Relaxed surfaces of TiFeGe2 (Pbam)

Miller indices refer to the conventional cell with roughly a = 9.0 Å, b = 9.9 Å, c = 7.8 Å. A slab's termination, or an adsorbate's site, needn't be the most stable one. Unless it was free, the lattice is the bulk crystal's, which may come from another functional.

A (001) slab (24 Fe, 48 Ge and 24 Ti atoms, net moment 0.2 μB), relaxed in r2SCAN with the first 36 atoms held:
96
Lattice="8.9868 0 0 0 9.8072 0 0 0 29.12" pbc="T T F"
Fe 0 0 13.191
Ti 6.018 0.445 13.165
Fe 8.241 2.417 13.207
Fe 3.748 2.487 13.207
Ti 1.524 4.458 13.165
Fe 4.493 4.904 13.191
Ti 7.463 5.349 13.165
Fe 5.239 7.32 13.207
Fe 0.745 7.39 13.207
Ti 2.969 9.362 13.165
Ge 1.541 1.804 13.927
Ge 6.035 3.1 13.927
Ge 2.952 6.707 13.927
Ge 7.446 8.004 13.927
Ge 7.758 0.881 15.193
Ge 4.166 1.196 15.193
Ge 8.66 3.708 15.193
Ge 3.264 4.023 15.193
Ge 5.722 5.784 15.193
Ge 0.327 6.099 15.193
Ge 4.821 8.611 15.193
Ge 1.229 8.927 15.193
Ge 1.541 1.804 16.46
Ge 6.035 3.1 16.46
Ge 2.952 6.707 16.46
Ge 7.446 8.004 16.46
Fe 0 0 17.195
Ti 6.018 0.445 17.222
Fe 8.241 2.417 17.18
Fe 3.748 2.487 17.18
Ti 1.524 4.458 17.222
Fe 4.493 4.904 17.195
Ti 7.463 5.349 17.222
Fe 5.239 7.32 17.18
Fe 0.745 7.39 17.18
Ti 2.969 9.362 17.222
Ge 7.757 0.65 7.221
Ge 3.819 1.111 7.185
Ge 8.312 3.793 7.185
Ge 3.264 4.253 7.221
Ge 5.723 5.554 7.221
Ge 0.674 6.014 7.185
Ge 5.168 8.696 7.185
Ge 1.229 9.157 7.221
Ge 1.527 1.779 8.648
Ge 6.02 3.124 8.648
Ge 2.967 6.683 8.648
Ge 7.46 8.028 8.648
Fe 8.228 2.393 9.249
Fe 3.735 2.511 9.249
Fe 5.252 7.296 9.249
Fe 0.759 7.415 9.249
Fe 0 0 9.368
Ti 5.99 0.505 9.43
Ti 1.496 4.398 9.43
Fe 4.493 4.904 9.368
Ti 7.491 5.409 9.43
Ti 2.997 9.302 9.43
Ge 7.768 0.966 11.265
Ge 4.134 1.189 11.251
Ti 1.524 1.779 11.318
Ti 6.017 3.125 11.318
Ge 8.627 3.715 11.251
Ge 3.274 3.938 11.265
Ge 5.713 5.869 11.265
Ge 0.36 6.092 11.251
Ti 2.97 6.682 11.318
Ti 7.463 8.029 11.318
Ge 4.853 8.618 11.251
Ge 1.219 8.842 11.265
Ge 7.771 0.966 19.099
Ge 4.131 1.174 19.126
Ti 1.496 1.779 19.12
Ti 5.989 3.124 19.12
Ge 8.624 3.729 19.126
Ge 3.278 3.938 19.099
Ge 5.709 5.87 19.099
Ge 0.363 6.078 19.126
Ti 2.998 6.683 19.12
Ti 7.491 8.028 19.12
Ge 4.856 8.633 19.126
Ge 1.216 8.841 19.099
Ti 6.06 0.476 20.917
Ti 1.567 4.428 20.917
Ti 7.42 5.379 20.917
Ti 2.927 9.331 20.917
Fe 0 0 21.053
Fe 8.276 2.416 21.12
Fe 3.782 2.488 21.12
Fe 4.493 4.904 21.053
Fe 5.205 7.319 21.12
Fe 0.711 7.392 21.12
Ge 1.563 1.794 21.818
Ge 6.057 3.109 21.818
Ge 2.93 6.698 21.818
Ge 7.424 8.013 21.818

A (001) slab (24 Fe, 48 Ge and 24 Ti atoms), relaxed in r2SCAN:
96
Lattice="8.9868 0 0 0 9.8072 0 0 0 30.3864" pbc="T T F"
Ge 7.798 0.571 7.297
Ge 8.839 3.644 7.297
Ge 0.148 6.164 7.297
Ge 1.189 9.236 7.297
Ge 1.59 1.817 8.605
Ge 5.99 3.144 8.569
Ge 2.997 6.663 8.569
Ge 7.397 7.991 8.605
Fe 8.191 2.381 9.283
Fe 3.775 2.506 9.314
Fe 5.212 7.301 9.314
Fe 0.796 7.426 9.283
Fe 0 0 9.436
Ti 6.042 0.49 9.412
Ti 1.545 4.486 9.401
Fe 4.493 4.904 9.399
Ti 7.442 5.321 9.401
Ti 2.945 9.317 9.412
Ge 8.636 3.723 11.248
Ge 0.351 6.085 11.248
Ge 7.756 0.961 11.299
Ge 4.138 1.17 11.256
Ti 1.513 1.782 11.289
Ti 6.005 3.119 11.273
Ge 3.25 3.947 11.285
Ge 5.737 5.86 11.285
Ti 2.982 6.689 11.273
Ti 7.474 8.025 11.289
Ge 4.849 8.638 11.256
Ge 1.231 8.846 11.299
Fe 0 0 13.216
Ti 6.012 0.44 13.166
Fe 8.255 2.427 13.208
Fe 3.762 2.479 13.203
Ti 1.516 4.462 13.163
Fe 4.493 4.904 13.188
Ti 7.471 5.345 13.163
Fe 5.225 7.328 13.203
Fe 0.732 7.38 13.208
Ti 2.974 9.367 13.166
Ge 1.548 1.804 13.926
Ge 6.041 3.103 13.917
Ge 2.946 6.704 13.917
Ge 7.439 8.003 13.926
Ge 7.756 0.885 15.202
Ge 4.164 1.194 15.193
Ge 8.657 3.71 15.193
Ge 3.262 4.019 15.184
Ge 5.724 5.788 15.184
Ge 0.329 6.097 15.193
Ge 4.823 8.613 15.193
Ge 1.231 8.923 15.202
Ge 1.548 1.8 16.469
Ge 6.042 3.1 16.46
Ge 2.945 6.708 16.46
Ge 7.439 8.007 16.469
Fe 0 0 17.198
Ti 6.009 0.442 17.223
Fe 8.256 2.425 17.183
Fe 3.762 2.477 17.178
Ti 1.519 4.463 17.22
Fe 4.493 4.904 17.17
Ti 7.468 5.344 17.22
Fe 5.225 7.33 17.178
Fe 0.731 7.382 17.183
Ti 2.977 9.365 17.223
Ge 7.743 0.956 19.102
Ge 4.142 1.181 19.139
Ti 1.512 1.785 19.113
Ti 6.006 3.122 19.097
Ge 8.631 3.734 19.13
Ge 3.262 3.943 19.087
Ge 5.725 5.865 19.087
Ge 0.356 6.073 19.13
Ti 2.981 6.685 19.097
Ti 7.475 8.022 19.113
Ge 4.844 8.626 19.139
Ge 1.243 8.851 19.102
Fe 4.493 4.904 20.95
Fe 0 0 20.988
Ti 6.038 0.418 20.986
Ti 1.548 4.414 20.974
Ti 7.439 5.394 20.974
Ti 2.948 9.389 20.986
Fe 8.269 2.398 21.072
Fe 3.698 2.523 21.103
Fe 5.289 7.284 21.103
Fe 0.718 7.409 21.072
Ge 1.497 1.759 21.817
Ge 6.084 3.087 21.781
Ge 2.903 6.72 21.781
Ge 7.49 8.048 21.817
Ge 4.345 1.26 23.089
Ge 3.305 4.332 23.089
Ge 5.682 5.475 23.089
Ge 4.642 8.547 23.089

A (110) slab (24 Fe, 48 Ge and 24 Ti atoms), relaxed in r2SCAN:
96
Lattice="7.8432 0 0 0 13.302 0 0 0 26.8791" pbc="T T F"
Ge 0 2.146 7.317
Ge 3.922 2.102 7.568
Ge 0 9.187 7.615
Ge 2.615 6.217 7.657
Ge 5.228 6.218 7.657
Ti 1.871 11.005 7.841
Ti 5.972 11.004 7.841
Ge 3.922 9.243 7.94
Ge 3.922 12.698 7.923
Fe 1.893 0.799 7.992
Fe 5.95 0.799 7.993
Ti 0 6.388 8.042
Ti 1.849 3.649 8.355
Ti 5.994 3.649 8.356
Ge 0 12.661 8.419
Fe 1.881 8.301 8.901
Fe 5.963 8.301 8.902
Ge 3.922 4.655 9.733
Ge 0 4.526 9.911
Ti 0 1.751 10.051
Ge 2.659 1.769 10.109
Ge 5.184 1.769 10.109
Fe 1.907 6.106 10.116
Fe 5.937 6.106 10.116
Fe 1.937 12.688 10.094
Fe 5.906 12.689 10.094
Ge 2.648 10.291 10.211
Ge 5.196 10.291 10.211
Ti 0 10.405 10.179
Ge 3.922 7.572 10.283
Ge 0 7.671 10.411
Fe 1.949 3.789 11.221
Fe 5.895 3.789 11.221
Ge 3.922 12.9 11.604
Ge 0 12.825 11.657
Ti 1.912 8.412 12.033
Ti 5.932 8.412 12.033
Fe 1.95 11.432 12.3
Fe 5.894 11.432 12.3
Ge 0 3.088 12.393
Ge 3.922 3.151 12.414
Ti 0 5.786 12.454
Ge 2.656 5.799 12.461
Ge 5.188 5.799 12.461
Ti 1.873 1.069 12.638
Ti 5.971 1.069 12.638
Ge 0 10.214 12.899
Ge 3.922 10.245 12.989
Ge 3.922 7.97 13.89
Ge 0 8.001 13.98
Ti 1.873 3.843 14.242
Ti 5.971 3.843 14.241
Ti 0 12.429 14.425
Ge 2.656 12.415 14.418
Ge 5.188 12.415 14.418
Ge 0 1.824 14.486
Ge 3.922 1.761 14.465
Fe 1.95 6.782 14.579
Fe 5.894 6.782 14.58
Ti 1.912 9.803 14.846
Ti 5.932 9.802 14.846
Ge 0 5.39 15.223
Ge 3.922 5.315 15.275
Fe 1.949 1.123 15.659
Fe 5.895 1.123 15.658
Ge 0 10.544 16.468
Ge 3.922 10.643 16.596
Ti 0 7.809 16.7
Ge 2.648 7.924 16.668
Ge 5.196 7.924 16.668
Ge 2.659 3.144 16.77
Ge 5.184 3.143 16.77
Ti 0 3.162 16.828
Fe 1.937 5.526 16.785
Fe 5.906 5.526 16.785
Fe 1.907 12.108 16.763
Fe 5.937 12.108 16.763
Ge 0 0.387 16.969
Ge 3.922 0.257 17.146
Fe 1.881 9.914 17.978
Fe 5.963 9.914 17.977
Ti 1.849 1.263 18.524
Ti 5.994 1.263 18.523
Ge 0 5.553 18.46
Ti 0 11.826 18.837
Fe 1.893 4.113 18.887
Fe 5.95 4.113 18.887
Ge 3.922 8.972 18.939
Ge 3.922 5.516 18.956
Ti 1.871 7.21 19.038
Ti 5.972 7.21 19.038
Ge 2.615 11.997 19.222
Ge 5.228 11.997 19.222
Ge 3.922 2.81 19.311
Ge 0 9.027 19.264
Ge 0 2.766 19.562

A (010) slab (24 Fe, 48 Ge and 24 Ti atoms), relaxed in r2SCAN with the first 56 atoms held:
96
Lattice="7.8432 0 0 0 8.9868 0 0 0 34.3842" pbc="T T F"
Ge 2.655 1.541 11.64
Ge 5.188 1.541 11.64
Fe 1.935 3.748 12.323
Fe 5.908 3.748 12.323
Fe 1.935 8.241 12.254
Fe 5.908 8.241 12.254
Ti 0 6.012 12.949
Ge 2.655 6.035 12.937
Ge 5.188 6.035 12.937
Ge 3.922 8.66 13.545
Ge 0 8.638 13.566
Ge 0 3.258 13.795
Ge 3.922 3.264 13.86
Ti 1.893 1.524 14.295
Ti 5.95 1.524 14.295
Fe 1.919 4.493 14.74
Fe 5.924 4.493 14.74
Ti 1.893 7.463 15.186
Ti 5.95 7.463 15.186
Ge 3.922 5.722 15.621
Ge 0 5.729 15.685
Ge 0 0.349 15.915
Ge 3.922 0.327 15.936
Ti 0 2.975 16.532
Ge 2.655 2.952 16.544
Ge 5.188 2.952 16.544
Fe 1.935 0.745 17.227
Fe 5.908 0.745 17.227
Fe 1.935 5.239 17.157
Fe 5.908 5.239 17.157
Ge 2.655 7.446 17.84
Ge 5.188 7.446 17.84
Ti 0 7.469 17.852
Ge 3.922 4.821 18.448
Ge 0 4.842 18.47
Ge 0 1.235 18.699
Ge 3.922 1.229 18.763
Ti 1.893 2.969 19.199
Ti 5.95 2.969 19.199
Fe 1.919 0 19.644
Fe 5.924 0 19.644
Ti 1.893 6.018 20.089
Ti 5.95 6.018 20.089
Ge 3.922 7.758 20.524
Ge 0 7.751 20.589
Ge 0 4.144 20.818
Ge 3.922 4.166 20.84
Ti 0 1.518 21.436
Ge 2.655 1.541 21.448
Ge 5.188 1.541 21.448
Fe 1.935 3.748 22.131
Fe 5.908 3.748 22.131
Fe 1.935 8.241 22.061
Fe 5.908 8.241 22.061
Ge 2.655 6.035 22.744
Ge 5.188 6.035 22.744
Ge 3.922 3.353 7.902
Ge 2.619 7.562 7.943
Ge 5.225 7.563 7.941
Fe 2.358 5.161 8.052
Fe 5.483 5.162 8.054
Ti 0 7.35 8.238
Ge -0.001 4.724 8.447
Ge 0 1.045 8.862
Ge 3.921 1.087 9.062
Ti 1.735 2.877 9.487
Ti 6.108 2.877 9.487
Fe 1.926 8.985 9.845
Fe 5.917 8.985 9.846
Ti 1.802 6.031 10.346
Ti 6.041 6.031 10.347
Ge 3.922 4.32 10.43
Ge 3.921 7.649 10.647
Ge 0 7.817 10.821
Ge 0 4.154 10.983
Ti 0 1.523 11.654
Ti 0 6.016 22.73
Ge 0 8.648 23.402
Ge 0 3.323 23.563
Ge 3.921 3.156 23.737
Ti 1.802 1.537 24.038
Ti 6.041 1.538 24.038
Ge 3.922 8.814 23.954
Fe 1.926 4.491 24.539
Fe 5.917 4.492 24.538
Ti 1.735 7.371 24.898
Ti 6.108 7.371 24.898
Ge 3.921 5.58 25.322
Ge 0 5.539 25.523
Ge -0.001 0.231 25.937
Ti 0 2.857 26.147
Fe 2.358 0.667 26.332
Fe 5.483 0.669 26.331
Ge 2.619 3.069 26.442
Ge 5.225 3.07 26.443
Ge 3.922 7.846 26.482

A (100) slab (24 Fe, 48 Ge and 24 Ti atoms), relaxed in r2SCAN:
96
Lattice="7.8432 0 0 0 9.8072 0 0 0 31.2625" pbc="T T F"
Ge 2.62 3.039 7.272
Ge 5.222 3.037 7.272
Ge 0 5.857 7.542
Ti 1.92 0.474 7.64
Ti 5.922 0.473 7.64
Ti -0.001 3.212 7.619
Ge 3.921 8.604 7.587
Ge 3.922 5.822 7.797
Fe 1.938 7.316 8.213
Fe 5.905 7.316 8.212
Ge 0 8.616 8.187
Fe 1.908 4.895 8.845
Fe 5.935 4.895 8.845
Ge 3.922 1.069 9.217
Ge 0 1.163 9.268
Fe 1.944 2.501 9.662
Fe 5.899 2.501 9.662
Ge 3.922 4.003 10.055
Ge 0 4.002 10.181
Ti 0 6.725 10.332
Ge 2.663 6.722 10.429
Ge 5.181 6.722 10.429
Ti 1.834 9.357 10.404
Ti 6.009 9.357 10.404
Ge 2.66 1.798 11.849
Ge 5.183 1.798 11.849
Ti 0 1.791 11.888
Ti 1.92 4.462 11.891
Ti 5.923 4.462 11.891
Ge 3.922 8.925 12.067
Ge 0 8.84 12.16
Fe 1.941 7.391 12.656
Fe 5.903 7.391 12.656
Ge 0 6.09 13.016
Ge 3.922 6.113 13.071
Fe 1.927 9.804 13.37
Fe 5.916 9.804 13.37
Ge 0 3.737 13.73
Ge 3.922 3.703 13.68
Fe 1.937 2.419 14.134
Fe 5.907 2.419 14.134
Ge 0 0.944 14.606
Ge 3.922 0.879 14.621
Ti 1.88 5.356 14.921
Ti 5.964 5.356 14.921
Ti 0 8.013 14.907
Ge 2.66 8.013 14.925
Ge 5.184 8.013 14.925
Ti 1.88 0.452 16.341
Ti 5.964 0.452 16.341
Ge 2.66 3.109 16.337
Ge 5.184 3.109 16.337
Ti 0 3.11 16.356
Ge 3.922 5.782 16.642
Ge 0 5.848 16.656
Fe 1.937 7.322 17.128
Fe 5.907 7.322 17.128
Ge 0 8.64 17.532
Ge 3.922 8.607 17.582
Fe 1.927 4.9 17.893
Fe 5.916 4.9 17.893
Ge 0 1.187 18.246
Ge 3.922 1.209 18.191
Fe 1.941 2.487 18.607
Fe 5.903 2.487 18.607
Ge 0 3.936 19.103
Ge 3.922 4.021 19.196
Ti 0 6.694 19.375
Ge 2.66 6.702 19.414
Ge 5.183 6.702 19.414
Ti 1.92 9.366 19.372
Ti 5.923 9.365 19.372
Ge 2.663 1.819 20.833
Ge 5.181 1.818 20.833
Ti 0 1.822 20.93
Ti 1.834 4.453 20.859
Ti 6.009 4.453 20.859
Ge 0 8.905 21.082
Ge 3.922 8.907 21.207
Fe 1.944 7.405 21.6
Fe 5.899 7.405 21.6
Ge 3.922 5.973 22.046
Ge 0 6.067 21.995
Fe 1.908 9.799 22.417
Fe 5.935 9.798 22.418
Fe 1.938 2.413 23.05
Fe 5.905 2.412 23.05
Ge 0 3.712 23.076
Ge 3.922 0.918 23.466
Ti 1.92 5.377 23.623
Ti 5.922 5.376 23.623
Ti -0.001 8.116 23.644
Ge 0 0.953 23.72
Ge 3.921 3.701 23.676
Ge 2.62 7.942 23.991
Ge 5.222 7.941 23.991
